Relaxed structures from a DFT study of B on C's site at the threading edge (a-type) dislocation in SiC (P63mc)

They can include metastable forms and reference structures, such as a clean host or a free molecule. Learned potentials proposed many of the starting structures, and made any amorphous part.

The defect in the dipole's cell (BC239Si240, charge -1), relaxed in r2SCAN:
480
Lattice="13.9724 -16.1839 0.0157 16.7774 16.1839 -0.0009 0 0 10.0766" pbc="T T T"
Si 3.009 -3.267 0.007
Si 8.907 -3.329 0.009
Si 11.856 -3.2 0.008
Si 9.949 -0.524 0.008
Si 12.963 -0.447 0.006
Si 16.024 -0.385 0.008
Si 26.494 -0.408 0.012
Si 23.33 -0.297 0.016
Si 4.047 2.112 0.01
Si 7.647 2.098 0.023
Si 10.847 2.242 0.003
Si 9.009 4.912 0.001
Si 21.183 5.226 0.023
Si 16.808 13.049 0.001
Si 4.808 -0.77 0.077
Si 7.115 -0.801 0.113
Si 19.167 -0.253 0.07
C 14.843 -13.964 1.9
C 10.424 -11.254 1.889
C 13.494 -11.275 1.898
C 16.627 -11.31 1.908
C 8.997 -8.594 1.883
C 12.037 -8.607 1.893
C 15.117 -8.588 1.9
C 18.234 -8.565 1.907
C 21.333 -8.543 1.91
C 7.486 -6.005 1.877
C 10.505 -5.964 1.887
C 13.531 -5.906 1.895
C 16.621 -5.845 1.899
C 22.901 -5.765 1.906
C 19.763 -5.729 1.912
C 5.96 -3.468 1.851
C 8.911 -3.365 1.885
C 3.024 -3.26 1.889
C 11.855 -3.226 1.896
C 14.888 -3.168 1.898
C 18.025 -3.057 1.903
C 24.615 -3.086 1.908
C 21.387 -2.953 1.895
C 7.302 -0.76 1.937
C 4.679 -0.677 1.928
C 1.836 -0.49 1.876
C 10.035 -0.546 1.887
C 12.969 -0.458 1.891
C 15.976 -0.395 1.895
C 26.528 -0.417 1.902
C 29.589 -0.443 1.899
C 23.425 -0.321 1.9
C 18.961 -0.136 1.889
C 4.103 2.101 1.897
C 7.501 2.058 1.904
C 10.772 2.212 1.894
C 28.513 2.25 1.893
C 13.875 2.297 1.883
C 25.488 2.299 1.882
C 16.844 2.399 1.862
C 22.603 2.475 1.875
C 19.698 2.594 1.861
C 5.818 4.816 1.894
C 8.976 4.885 1.901
C 12.101 4.972 1.891
C 15.155 5.038 1.881
C 24.191 5.027 1.87
C 18.147 5.121 1.867
C 21.178 5.159 1.904
C 10.471 7.667 1.893
C 13.563 7.698 1.887
C 16.608 7.724 1.881
C 19.647 7.704 1.878
C 22.726 7.658 1.877
C 21.201 10.222 1.875
C 18.176 10.338 1.884
C 12.057 10.383 1.889
C 15.138 10.379 1.886
C 16.818 13.035 1.888
C 13.764 13.061 1.889
Si 13.206 -14.859 2.529
Si 11.914 -12.162 2.525
Si 15.015 -12.182 2.524
Si 10.495 -9.495 2.524
Si 13.563 -9.495 2.526
Si 16.67 -9.491 2.526
Si 19.789 -9.508 2.526
Si 8.999 -6.862 2.523
Si 5.949 -6.817 2.523
Si 12.029 -6.84 2.525
Si 15.096 -6.785 2.525
Si 18.217 -6.711 2.527
Si 21.328 -6.681 2.532
Si 7.456 -4.293 2.517
Si 4.451 -4.247 2.516
Si 10.424 -4.215 2.522
Si 13.414 -4.12 2.524
Si 16.515 -4.032 2.525
Si 26.139 -4.01 2.535
Si 22.97 -3.94 2.549
Si 19.727 -3.846 2.54
Si 5.98 -1.769 2.512
Si 8.731 -1.623 2.522
Si 3.192 -1.5 2.535
Si 11.572 -1.441 2.52
Si 14.561 -1.377 2.513
Si 17.679 -1.252 2.501
Si 24.902 -1.308 2.544
Si 27.999 -1.347 2.533
Si 5.706 0.981 2.473
Si 9.282 1.173 2.505
Si 2.367 1.258 2.506
Si 12.438 1.318 2.513
Si 15.472 1.389 2.507
Si 23.926 1.438 2.538
Si 26.919 1.356 2.529
Si 18.39 1.526 2.483
Si 4.207 3.917 2.502
Si 7.419 3.895 2.501
Si 10.593 4.017 2.51
Si 13.683 4.089 2.513
Si 25.639 4.068 2.52
Si 16.701 4.162 2.505
Si 22.651 4.228 2.521
Si 19.671 4.305 2.519
Si 8.93 6.721 2.516
Si 12.037 6.775 2.517
Si 15.103 6.811 2.516
Si 18.128 6.848 2.516
Si 24.228 6.76 2.519
Si 21.181 6.861 2.528
Si 19.665 9.421 2.522
Si 10.483 9.488 2.519
Si 13.589 9.483 2.518
Si 16.64 9.475 2.52
Si 15.257 12.149 2.519
Si 18.268 12.084 2.522
Si 17.061 14.808 2.517
Si 21.104 1.836 2.648
Si 21.886 -1.257 2.656
C 5.96 -1.858 4.329
C 13.259 -14.864 4.427
C 11.94 -12.17 4.421
C 15.034 -12.185 4.424
C 10.505 -9.503 4.416
C 13.573 -9.5 4.422
C 16.676 -9.494 4.429
C 19.791 -9.523 4.435
C 9.003 -6.871 4.407
C 12.029 -6.851 4.416
C 5.946 -6.824 4.403
C 15.092 -6.792 4.425
C 18.218 -6.717 4.434
C 21.329 -6.695 4.439
C 4.445 -4.273 4.388
C 7.457 -4.323 4.393
C 10.42 -4.24 4.406
C 13.393 -4.136 4.419
C 16.495 -4.043 4.43
C 26.166 -4.021 4.436
C 19.735 -3.836 4.444
C 8.758 -1.7 4.402
C 3.237 -1.521 4.409
C 11.529 -1.468 4.415
C 14.504 -1.404 4.411
C 28.063 -1.359 4.427
C 17.602 -1.305 4.398
C 21.981 -1.294 4.403
C 24.984 -1.314 4.428
C 5.651 1.062 4.417
C 9.256 1.174 4.423
C 2.407 1.262 4.417
C 12.381 1.306 4.418
C 26.976 1.345 4.421
C 15.405 1.377 4.412
C 23.983 1.409 4.409
C 18.298 1.566 4.388
C 21.122 1.665 4.383
C 4.211 3.926 4.412
C 7.409 3.867 4.415
C 10.578 4.005 4.415
C 13.661 4.073 4.413
C 25.66 4.057 4.415
C 16.674 4.16 4.405
C 22.672 4.216 4.396
C 19.652 4.285 4.394
C 8.923 6.705 4.419
C 12.034 6.761 4.417
C 15.096 6.803 4.411
C 18.12 6.844 4.402
C 24.236 6.76 4.406
C 21.177 6.856 4.397
C 19.662 9.412 4.399
C 10.492 9.467 4.423
C 13.598 9.474 4.415
C 16.647 9.469 4.407
C 15.285 12.139 4.411
C 18.287 12.074 4.402
C 17.117 14.793 4.413
C 22.987 -3.984 4.457
Si 14.873 -13.97 5.048
Si 10.433 -11.266 5.045
Si 13.506 -11.283 5.044
Si 16.632 -11.314 5.041
Si 8.996 -8.605 5.044
Si 12.037 -8.618 5.044
Si 15.116 -8.595 5.044
Si 18.235 -8.573 5.045
Si 21.332 -8.554 5.048
Si 7.48 -6.028 5.043
Si 10.497 -5.983 5.044
Si 13.52 -5.918 5.044
Si 16.612 -5.852 5.046
Si 19.766 -5.736 5.045
Si 5.955 -3.518 5.047
Si 8.899 -3.423 5.05
Si 3.049 -3.277 5.036
Si 11.825 -3.244 5.043
Si 14.856 -3.18 5.043
Si 18.007 -3.068 5.049
Si 4.793 -0.696 5.003
Si 12.899 -0.47 5.047
Si 15.874 -0.38 5.045
Si 26.598 -0.426 5.047
Si 23.494 -0.346 5.03
Si 7.492 2.015 5.039
Si 4.103 2.114 5.023
Si 10.747 2.206 5.038
Si 28.546 2.239 5.048
Si 13.836 2.285 5.042
Si 19.724 2.546 5.024
Si 22.599 2.452 5.019
Si 5.817 4.804 5.031
Si 8.968 4.862 5.028
Si 12.093 4.96 5.034
Si 15.145 5.03 5.037
Si 24.193 5.019 5.045
Si 18.149 5.108 5.042
Si 21.176 5.124 5.017
Si 22.718 7.639 5.043
Si 10.475 7.652 5.035
Si 13.567 7.689 5.036
Si 16.614 7.715 5.038
Si 19.651 7.688 5.04
Si 21.198 10.204 5.041
Si 18.188 10.327 5.037
Si 12.072 10.376 5.037
Si 15.154 10.371 5.038
Si 16.851 13.025 5.037
Si 13.801 13.056 5.036
Si 22.917 -5.785 5.055
Si 24.646 -3.086 5.051
Si 21.445 -2.938 5.065
Si 7.274 -1.026 5.101
Si 9.963 -0.563 5.064
Si 1.913 -0.501 5.058
Si 29.655 -0.452 5.054
Si 18.68 -0.056 5.105
Si 25.515 2.283 5.051
Si 16.795 2.41 5.05
C 14.864 -13.965 6.942
C 13.501 -11.27 6.935
C 16.626 -11.307 6.936
C 10.436 -11.248 6.931
C 9.005 -8.578 6.924
C 12.039 -8.597 6.931
C 15.116 -8.587 6.937
C 18.234 -8.577 6.944
C 21.334 -8.552 6.947
C 7.487 -5.994 6.917
C 10.497 -5.946 6.926
C 13.523 -5.898 6.934
C 16.616 -5.849 6.942
C 19.755 -5.746 6.946
C 5.955 -3.495 6.908
C 3.041 -3.274 6.905
C 8.873 -3.348 6.915
C 11.818 -3.219 6.927
C 14.865 -3.165 6.933
C 18.009 -3.072 6.943
C 24.602 -3.071 6.949
C 5.134 -0.78 6.876
C 6.774 -0.806 6.89
C 2.036 -0.505 6.94
C 9.807 -0.548 6.941
C 12.87 -0.466 6.932
C 15.908 -0.409 6.925
C 26.601 -0.421 6.938
C 29.678 -0.449 6.942
C 18.947 -0.308 6.889
C 23.552 -0.343 6.914
C 4.105 2.116 6.927
C 7.583 2.09 6.937
C 10.792 2.229 6.934
C 28.541 2.248 6.937
C 13.87 2.295 6.931
C 25.519 2.299 6.934
C 16.856 2.373 6.928
C 22.64 2.537 6.86
C 19.725 2.576 6.866
C 5.829 4.796 6.932
C 8.993 4.898 6.924
C 12.108 4.983 6.927
C 15.162 5.037 6.924
C 18.157 5.124 6.918
C 24.203 5.055 6.922
C 21.179 5.191 6.864
C 10.471 7.677 6.931
C 13.567 7.705 6.927
C 16.612 7.731 6.92
C 19.645 7.718 6.913
C 22.725 7.676 6.916
C 21.197 10.229 6.913
C 18.181 10.344 6.916
C 12.056 10.393 6.931
C 15.146 10.387 6.925
C 16.847 13.037 6.92
C 13.78 13.066 6.925
C 22.885 -5.749 6.956
C 21.32 -2.888 6.965
Si 4.58 -2.489 7.547
Si 20.117 0.914 7.548
Si 22.33 0.852 7.537
Si 21.195 3.483 7.512
Si 16.518 -13.109 7.57
Si 13.352 -13.049 7.568
Si 11.984 -10.371 7.565
Si 15.078 -10.39 7.565
Si 18.226 -10.431 7.567
Si 8.956 -10.317 7.566
Si 7.488 -7.711 7.564
Si 10.519 -7.705 7.565
Si 13.565 -7.691 7.564
Si 16.661 -7.671 7.565
Si 19.778 -7.612 7.567
Si 5.958 -5.18 7.564
Si 8.964 -5.095 7.568
Si 11.969 -5.005 7.563
Si 15.026 -4.965 7.563
Si 18.139 -4.887 7.565
Si 24.49 -4.868 7.569
Si 21.317 -4.779 7.572
Si 7.344 -2.545 7.571
Si 10.249 -2.33 7.565
Si 13.26 -2.256 7.562
Si 16.336 -2.198 7.562
Si 26.253 -2.192 7.568
Si 19.525 -2.072 7.557
Si 23.078 -2.081 7.571
Si 3.755 0.342 7.567
Si 8.09 0.338 7.587
Si 0.558 0.447 7.561
Si 11.234 0.453 7.569
Si 14.291 0.518 7.568
Si 25.151 0.534 7.567
Si 28.204 0.48 7.571
Si 17.284 0.616 7.577
Si 5.836 2.927 7.569
Si 9.123 3.092 7.558
Si 12.276 3.193 7.56
Si 27.066 3.17 7.569
Si 15.315 3.263 7.566
Si 24.116 3.317 7.562
Si 18.26 3.39 7.562
Si 7.388 5.773 7.554
Si 10.521 5.859 7.555
Si 13.615 5.919 7.557
Si 16.645 5.977 7.56
Si 19.667 5.995 7.56
Si 22.703 5.955 7.563
Si 21.189 8.513 7.559
Si 8.906 8.591 7.557
Si 12.022 8.595 7.556
Si 15.099 8.615 7.557
Si 18.143 8.599 7.558
Si 19.728 11.163 7.557
Si 13.634 11.287 7.556
Si 16.703 11.268 7.556
Si 18.423 13.905 7.556
Si 15.379 13.962 7.555
C 8.951 -10.307 9.447
C 7.501 -7.679 9.442
C 5.964 -5.143 9.435
C 8.985 -5.07 9.45
C 4.524 -2.472 9.43
C 7.403 -2.5 9.436
C 3.567 0.371 9.436
C 8.287 0.378 9.443
C 17.437 0.608 9.442
C 22.035 0.829 9.426
C 20.404 0.868 9.426
C 15.345 3.278 9.444
C 24.119 3.317 9.431
C 18.265 3.389 9.422
B 21.203 3.553 9.395
C 16.649 5.986 9.442
C 19.646 6.05 9.435
C 22.731 6.012 9.436
C 21.194 8.537 9.44
C 15.092 8.624 9.449
C 18.129 8.621 9.444
C 19.713 11.175 9.446
C 16.683 11.282 9.45
C 18.373 13.919 9.447
C 15.331 13.971 9.45
C 14.434 -15.723 9.46
C 16.491 -13.099 9.473
C 13.322 -13.038 9.463
C 11.975 -10.36 9.457
C 15.07 -10.381 9.467
C 18.227 -10.432 9.474
C 10.524 -7.693 9.452
C 13.569 -7.679 9.461
C 16.666 -7.665 9.468
C 19.776 -7.605 9.474
C 22.877 -7.59 9.476
C 11.986 -4.987 9.458
C 15.043 -4.952 9.462
C 18.15 -4.879 9.468
C 24.477 -4.865 9.471
C 21.315 -4.785 9.477
C 10.301 -2.303 9.454
C 13.311 -2.239 9.458
C 16.387 -2.185 9.463
C 26.207 -2.19 9.469
C 19.577 -2.069 9.481
C 23.027 -2.1 9.476
C 11.343 0.476 9.45
C 14.386 0.532 9.455
C 25.03 0.542 9.463
C 28.125 0.489 9.463
C 5.841 2.886 9.467
C 9.155 3.108 9.465
C 12.312 3.209 9.456
C 27.044 3.184 9.454
C 7.388 5.774 9.461
C 10.53 5.87 9.459
C 13.623 5.931 9.451
C 12.018 8.603 9.455
C 13.615 11.294 9.452
Si 14.813 -13.96 10.087
Si 13.48 -11.264 10.084
Si 16.609 -11.302 10.087
Si 10.413 -11.24 10.081
Si 8.994 -8.573 10.08
Si 12.033 -8.591 10.082
Si 15.111 -8.579 10.083
Si 18.234 -8.572 10.085
Si 21.333 -8.543 10.088
Si 7.489 -5.969 10.082
Si 10.505 -5.939 10.082
Si 13.534 -5.887 10.082
Si 16.626 -5.837 10.081
Si 19.756 -5.744 10.087
Si 22.885 -5.742 10.085
Si 5.955 -3.431 10.066
Si 14.903 -3.147 10.081
Si 18.046 -3.051 10.081
Si 24.572 -3.058 10.087
Si 21.322 -2.915 10.072
Si 1.903 -0.494 10.07
Si 29.591 -0.439 10.089
Si 13.927 2.31 10.075
Si 25.465 2.31 10.078
Si 28.49 2.256 10.085
Si 16.921 2.383 10.063
Si 22.566 2.526 10.073
Si 19.812 2.571 10.068
Si 5.828 4.796 10.071
Si 12.129 4.996 10.075
Si 15.184 5.048 10.072
Si 24.173 5.047 10.066
Si 18.19 5.121 10.064
Si 10.477 7.686 10.074
Si 13.571 7.714 10.074
Si 16.618 7.733 10.075
Si 19.644 7.74 10.077
Si 22.733 7.696 10.077
Si 21.202 10.25 10.079
Si 12.046 10.403 10.073
Si 15.134 10.394 10.075
Si 18.168 10.352 10.078
Si 13.743 13.078 10.075

The defect in the dipole's cell (BC239Si240, charge -1), relaxed in r2SCAN:
480
Lattice="13.9724 -16.1839 0.0157 16.7774 16.1839 -0.0009 0 0 10.0766" pbc="T T T"
Si 3.008 -3.27 0.005
Si 8.905 -3.336 0.008
Si 11.855 -3.202 0.007
Si 9.948 -0.53 0.008
Si 16.022 -0.384 0.007
Si 26.492 -0.4 0.014
Si 23.334 -0.294 0.02
Si 4.048 2.112 0.009
Si 7.646 2.095 0.022
Si 10.845 2.233 0.003
Si 9.006 4.91 0.001
Si 21.186 5.193 0.008
Si 13.551 7.706 0.01
Si 16.628 7.726 0.009
Si 15.134 10.417 0.01
Si 4.81 -0.772 0.075
Si 7.116 -0.806 0.112
Si 19.165 -0.249 0.07
C 19.714 2.601 1.843
C 14.841 -13.962 1.9
C 10.426 -11.252 1.89
C 13.494 -11.273 1.898
C 16.626 -11.308 1.907
C 9 -8.595 1.883
C 12.039 -8.606 1.893
C 15.117 -8.586 1.9
C 18.232 -8.563 1.906
C 21.327 -8.543 1.91
C 7.485 -6.011 1.877
C 10.506 -5.966 1.887
C 13.533 -5.905 1.895
C 16.621 -5.842 1.899
C 22.899 -5.763 1.906
C 19.762 -5.726 1.911
C 5.96 -3.472 1.85
C 8.911 -3.373 1.884
C 3.025 -3.261 1.887
C 11.856 -3.228 1.896
C 14.89 -3.166 1.897
C 18.026 -3.051 1.902
C 24.613 -3.08 1.909
C 21.386 -2.948 1.894
C 7.307 -0.767 1.935
C 4.681 -0.677 1.927
C 10.036 -0.553 1.886
C 1.838 -0.487 1.876
C 12.971 -0.46 1.89
C 15.98 -0.393 1.894
C 26.525 -0.408 1.903
C 29.589 -0.439 1.899
C 23.423 -0.313 1.903
C 18.964 -0.125 1.89
C 4.1 2.102 1.896
C 7.496 2.053 1.904
C 10.769 2.205 1.894
C 13.877 2.296 1.883
C 25.483 2.305 1.884
C 28.51 2.253 1.893
C 16.85 2.403 1.864
C 22.591 2.486 1.857
C 5.815 4.816 1.893
C 8.971 4.881 1.902
C 12.095 4.964 1.891
C 15.154 5.039 1.879
C 24.196 5.029 1.877
C 18.152 5.116 1.872
C 21.183 5.135 1.881
C 22.728 7.648 1.878
C 10.46 7.665 1.893
C 13.54 7.686 1.912
C 16.624 7.714 1.905
C 19.657 7.693 1.879
C 21.201 10.217 1.875
C 18.177 10.334 1.88
C 12.055 10.385 1.886
C 15.136 10.403 1.911
C 16.82 13.042 1.887
C 13.762 13.072 1.889
Si 13.206 -14.859 2.528
Si 11.917 -12.161 2.526
Si 15.016 -12.182 2.524
Si 10.499 -9.493 2.525
Si 13.566 -9.493 2.526
Si 16.67 -9.491 2.526
Si 19.788 -9.508 2.526
Si 9.001 -6.861 2.523
Si 5.946 -6.82 2.522
Si 12.032 -6.839 2.524
Si 15.098 -6.784 2.524
Si 18.217 -6.71 2.527
Si 21.329 -6.681 2.532
Si 7.455 -4.297 2.515
Si 4.449 -4.25 2.514
Si 10.425 -4.217 2.522
Si 13.415 -4.119 2.523
Si 16.516 -4.03 2.524
Si 26.143 -4.011 2.534
Si 22.974 -3.942 2.549
Si 19.727 -3.846 2.54
Si 5.982 -1.771 2.511
Si 8.733 -1.63 2.521
Si 3.192 -1.502 2.533
Si 11.573 -1.442 2.52
Si 14.562 -1.375 2.512
Si 24.905 -1.306 2.545
Si 27.999 -1.344 2.534
Si 17.68 -1.249 2.499
Si 5.699 0.985 2.473
Si 9.278 1.166 2.505
Si 2.366 1.258 2.506
Si 12.438 1.318 2.512
Si 15.473 1.392 2.506
Si 23.922 1.445 2.535
Si 26.918 1.358 2.529
Si 18.394 1.536 2.48
Si 4.206 3.917 2.501
Si 7.416 3.893 2.501
Si 10.59 4.013 2.511
Si 13.681 4.093 2.512
Si 25.646 4.071 2.524
Si 16.694 4.169 2.507
Si 22.659 4.23 2.53
Si 19.668 4.305 2.526
Si 8.926 6.721 2.517
Si 12.028 6.77 2.523
Si 15.098 6.817 2.514
Si 18.129 6.848 2.525
Si 21.182 6.85 2.524
Si 24.233 6.763 2.523
Si 19.661 9.416 2.519
Si 10.486 9.486 2.517
Si 13.591 9.481 2.514
Si 16.633 9.474 2.516
Si 18.265 12.08 2.519
Si 15.257 12.158 2.525
Si 17.062 14.808 2.517
Si 21.104 1.825 2.65
Si 21.888 -1.259 2.659
C 5.96 -1.86 4.327
C 13.257 -14.861 4.427
C 11.941 -12.167 4.421
C 15.034 -12.184 4.424
C 10.508 -9.501 4.416
C 13.574 -9.499 4.421
C 16.675 -9.493 4.428
C 19.788 -9.523 4.435
C 9.005 -6.871 4.407
C 12.031 -6.851 4.416
C 5.945 -6.83 4.402
C 15.093 -6.791 4.425
C 18.217 -6.716 4.434
C 21.327 -6.695 4.439
C 4.445 -4.277 4.387
C 7.457 -4.327 4.392
C 10.421 -4.242 4.405
C 13.394 -4.135 4.418
C 16.497 -4.041 4.429
C 26.165 -4.018 4.436
C 19.735 -3.834 4.444
C 8.759 -1.706 4.401
C 3.237 -1.523 4.408
C 11.53 -1.47 4.414
C 14.506 -1.404 4.41
C 28.061 -1.351 4.427
C 17.604 -1.303 4.396
C 21.973 -1.287 4.406
C 24.982 -1.307 4.429
C 5.648 1.06 4.416
C 9.254 1.168 4.423
C 2.406 1.263 4.416
C 12.383 1.305 4.418
C 15.41 1.379 4.412
C 23.975 1.422 4.413
C 26.973 1.351 4.421
C 18.312 1.574 4.393
C 21.127 1.68 4.387
C 4.209 3.925 4.411
C 7.405 3.864 4.415
C 10.572 3.998 4.415
C 13.659 4.073 4.414
C 25.664 4.061 4.417
C 16.675 4.161 4.407
C 22.676 4.219 4.405
C 19.656 4.283 4.402
C 8.916 6.702 4.42
C 12.018 6.751 4.416
C 15.094 6.801 4.408
C 18.131 6.837 4.401
C 21.182 6.839 4.4
C 24.241 6.761 4.407
C 19.663 9.406 4.399
C 10.49 9.467 4.423
C 13.595 9.475 4.412
C 16.647 9.471 4.403
C 18.287 12.072 4.401
C 15.286 12.156 4.41
C 17.118 14.797 4.412
C 22.986 -3.981 4.457
Si 14.873 -13.97 5.047
Si 10.44 -11.262 5.046
Si 13.509 -11.282 5.044
Si 16.633 -11.314 5.04
Si 9.001 -8.602 5.044
Si 12.041 -8.616 5.044
Si 15.118 -8.594 5.043
Si 18.235 -8.574 5.045
Si 21.331 -8.556 5.048
Si 7.479 -6.031 5.042
Si 10.499 -5.982 5.044
Si 13.522 -5.916 5.043
Si 16.614 -5.851 5.045
Si 19.767 -5.738 5.045
Si 5.953 -3.52 5.046
Si 8.899 -3.426 5.049
Si 3.046 -3.28 5.035
Si 11.825 -3.244 5.042
Si 14.857 -3.178 5.042
Si 18.009 -3.069 5.048
Si 4.793 -0.698 5.002
Si 12.898 -0.469 5.046
Si 15.87 -0.377 5.045
Si 26.599 -0.422 5.048
Si 23.492 -0.345 5.028
Si 7.488 2.012 5.039
Si 4.101 2.113 5.022
Si 10.744 2.204 5.039
Si 28.547 2.241 5.048
Si 13.834 2.29 5.042
Si 25.517 2.288 5.049
Si 16.795 2.415 5.049
Si 22.597 2.462 5.032
Si 19.731 2.552 5.038
Si 5.815 4.803 5.031
Si 8.965 4.86 5.028
Si 12.086 4.959 5.037
Si 15.14 5.038 5.039
Si 24.202 5.025 5.045
Si 18.146 5.112 5.044
Si 21.178 5.116 5.033
Si 10.471 7.649 5.037
Si 22.72 7.637 5.041
Si 13.556 7.686 5.028
Si 16.616 7.714 5.029
Si 19.65 7.684 5.04
Si 21.195 10.201 5.04
Si 18.182 10.323 5.038
Si 12.075 10.373 5.04
Si 15.152 10.381 5.028
Si 16.85 13.026 5.039
Si 13.802 13.06 5.039
Si 22.919 -5.787 5.055
Si 24.649 -3.086 5.052
Si 21.446 -2.939 5.064
Si 7.275 -1.028 5.099
Si 9.962 -0.566 5.063
Si 1.914 -0.501 5.057
Si 29.655 -0.451 5.054
Si 18.676 -0.056 5.105
C 14.863 -13.964 6.942
C 13.502 -11.269 6.934
C 16.625 -11.306 6.936
C 10.438 -11.246 6.931
C 9.007 -8.578 6.924
C 12.041 -8.596 6.931
C 15.116 -8.585 6.937
C 18.232 -8.576 6.944
C 21.329 -8.553 6.947
C 7.486 -5.998 6.917
C 10.497 -5.947 6.925
C 13.524 -5.897 6.933
C 16.617 -5.847 6.942
C 19.754 -5.744 6.946
C 5.955 -3.498 6.907
C 8.873 -3.353 6.914
C 3.042 -3.276 6.905
C 11.819 -3.221 6.926
C 14.865 -3.164 6.932
C 18.009 -3.069 6.942
C 24.6 -3.067 6.95
C 5.134 -0.783 6.875
C 6.774 -0.809 6.889
C 9.807 -0.553 6.94
C 2.038 -0.504 6.939
C 12.87 -0.467 6.932
C 15.908 -0.408 6.925
C 26.6 -0.414 6.939
C 29.679 -0.445 6.942
C 18.946 -0.305 6.889
C 23.554 -0.338 6.914
C 4.104 2.116 6.926
C 7.58 2.087 6.937
C 10.79 2.223 6.934
C 13.872 2.294 6.932
C 25.516 2.303 6.934
C 28.539 2.251 6.937
C 16.86 2.373 6.929
C 22.629 2.548 6.896
C 19.738 2.583 6.9
C 5.826 4.795 6.932
C 8.989 4.895 6.924
C 12.103 4.977 6.927
C 15.161 5.037 6.926
C 18.157 5.121 6.918
C 24.208 5.058 6.922
C 21.183 5.175 6.901
C 10.463 7.675 6.931
C 13.55 7.696 6.897
C 16.624 7.723 6.891
C 19.651 7.713 6.913
C 22.727 7.672 6.916
C 21.197 10.225 6.913
C 18.181 10.341 6.917
C 12.056 10.394 6.933
C 15.145 10.404 6.894
C 16.85 13.041 6.92
C 13.778 13.074 6.926
C 22.883 -5.747 6.956
C 21.319 -2.884 6.965
Si 4.579 -2.492 7.546
Si 22.331 0.845 7.536
Si 20.119 0.905 7.545
Si 21.194 3.482 7.549
Si 15.094 8.617 7.534
Si 16.518 -13.11 7.569
Si 13.353 -13.048 7.568
Si 11.988 -10.369 7.565
Si 15.08 -10.389 7.565
Si 18.226 -10.431 7.567
Si 8.963 -10.313 7.566
Si 7.489 -7.713 7.563
Si 10.522 -7.703 7.565
Si 13.567 -7.69 7.564
Si 16.662 -7.669 7.565
Si 19.777 -7.613 7.567
Si 5.955 -5.182 7.564
Si 8.963 -5.098 7.567
Si 11.97 -5.005 7.563
Si 15.027 -4.964 7.563
Si 18.14 -4.887 7.564
Si 24.494 -4.87 7.571
Si 21.319 -4.781 7.572
Si 7.343 -2.548 7.57
Si 10.248 -2.333 7.564
Si 13.259 -2.256 7.561
Si 16.335 -2.197 7.561
Si 26.255 -2.19 7.57
Si 19.526 -2.074 7.555
Si 23.079 -2.082 7.57
Si 3.756 0.341 7.566
Si 8.089 0.335 7.586
Si 0.559 0.447 7.56
Si 11.231 0.45 7.569
Si 14.288 0.519 7.568
Si 25.154 0.536 7.567
Si 28.206 0.48 7.571
Si 17.278 0.618 7.577
Si 5.835 2.926 7.569
Si 9.121 3.09 7.558
Si 12.273 3.193 7.562
Si 27.069 3.173 7.567
Si 15.312 3.27 7.566
Si 24.126 3.326 7.561
Si 18.251 3.397 7.561
Si 7.386 5.772 7.554
Si 10.518 5.859 7.556
Si 13.608 5.927 7.56
Si 16.64 5.988 7.562
Si 19.657 5.998 7.56
Si 22.714 5.958 7.562
Si 21.188 8.512 7.561
Si 8.904 8.589 7.559
Si 12.024 8.59 7.56
Si 18.135 8.592 7.56
Si 19.723 11.16 7.558
Si 13.641 11.287 7.559
Si 16.696 11.265 7.558
Si 18.423 13.905 7.556
Si 15.38 13.962 7.555
C 8.953 -10.307 9.447
C 7.497 -7.696 9.443
C 5.964 -5.15 9.435
C 8.982 -5.08 9.449
C 4.526 -2.475 9.429
C 7.403 -2.506 9.434
C 3.571 0.373 9.435
C 8.289 0.373 9.442
C 11.343 0.466 9.45
C 17.443 0.611 9.443
C 20.407 0.893 9.429
C 22.038 0.856 9.429
C 15.358 3.274 9.445
C 24.094 3.329 9.434
C 18.298 3.386 9.425
C 21.201 3.53 9.416
C 16.67 5.961 9.443
C 19.668 6.012 9.438
C 22.721 5.976 9.439
C 21.207 8.525 9.441
C 18.168 8.6 9.444
C 19.717 11.17 9.446
C 16.7 11.308 9.449
C 18.381 13.929 9.447
C 14.435 -15.72 9.46
C 16.489 -13.098 9.472
C 13.316 -13.036 9.463
C 11.975 -10.359 9.457
C 15.07 -10.38 9.466
C 18.225 -10.43 9.473
C 10.526 -7.695 9.452
C 13.569 -7.678 9.461
C 16.664 -7.662 9.467
C 19.769 -7.601 9.474
C 22.861 -7.588 9.477
C 11.986 -4.989 9.457
C 15.043 -4.95 9.461
C 18.15 -4.872 9.467
C 24.472 -4.858 9.472
C 21.312 -4.778 9.477
C 10.3 -2.31 9.453
C 13.311 -2.241 9.458
C 16.387 -2.182 9.462
C 26.199 -2.171 9.47
C 19.578 -2.054 9.479
C 23.022 -2.085 9.475
C 14.389 0.529 9.455
C 28.122 0.494 9.464
C 25.023 0.555 9.465
C 5.839 2.886 9.466
C 9.152 3.104 9.466
C 12.309 3.195 9.457
C 27.031 3.187 9.454
C 7.383 5.774 9.461
C 10.522 5.865 9.459
C 13.604 5.905 9.451
C 11.981 8.599 9.455
B 15.087 8.628 9.45
C 13.602 11.33 9.453
C 15.332 13.979 9.45
Si 14.811 -13.96 10.086
Si 13.481 -11.264 10.085
Si 16.609 -11.301 10.087
Si 10.416 -11.238 10.083
Si 8.999 -8.572 10.082
Si 12.035 -8.59 10.082
Si 15.112 -8.578 10.083
Si 18.231 -8.57 10.084
Si 21.327 -8.542 10.088
Si 7.485 -5.977 10.081
Si 10.505 -5.94 10.082
Si 13.534 -5.886 10.081
Si 16.627 -5.834 10.08
Si 19.756 -5.741 10.087
Si 22.885 -5.741 10.084
Si 5.955 -3.435 10.065
Si 14.902 -3.146 10.08
Si 24.574 -3.054 10.087
Si 18.044 -3.046 10.079
Si 21.322 -2.912 10.072
Si 1.907 -0.492 10.068
Si 12.962 -0.448 10.082
Si 29.592 -0.438 10.088
Si 13.931 2.31 10.075
Si 25.457 2.315 10.081
Si 28.485 2.256 10.085
Si 16.926 2.386 10.065
Si 22.564 2.532 10.064
Si 19.815 2.57 10.059
Si 5.827 4.796 10.07
Si 12.124 4.986 10.074
Si 15.181 5.057 10.067
Si 18.184 5.118 10.072
Si 24.186 5.054 10.077
Si 10.464 7.688 10.072
Si 19.659 7.726 10.077
Si 22.732 7.683 10.08
Si 21.2 10.245 10.078
Si 18.164 10.342 10.071
Si 12.052 10.401 10.066
Si 13.738 13.087 10.073
Si 16.816 13.055 10.075
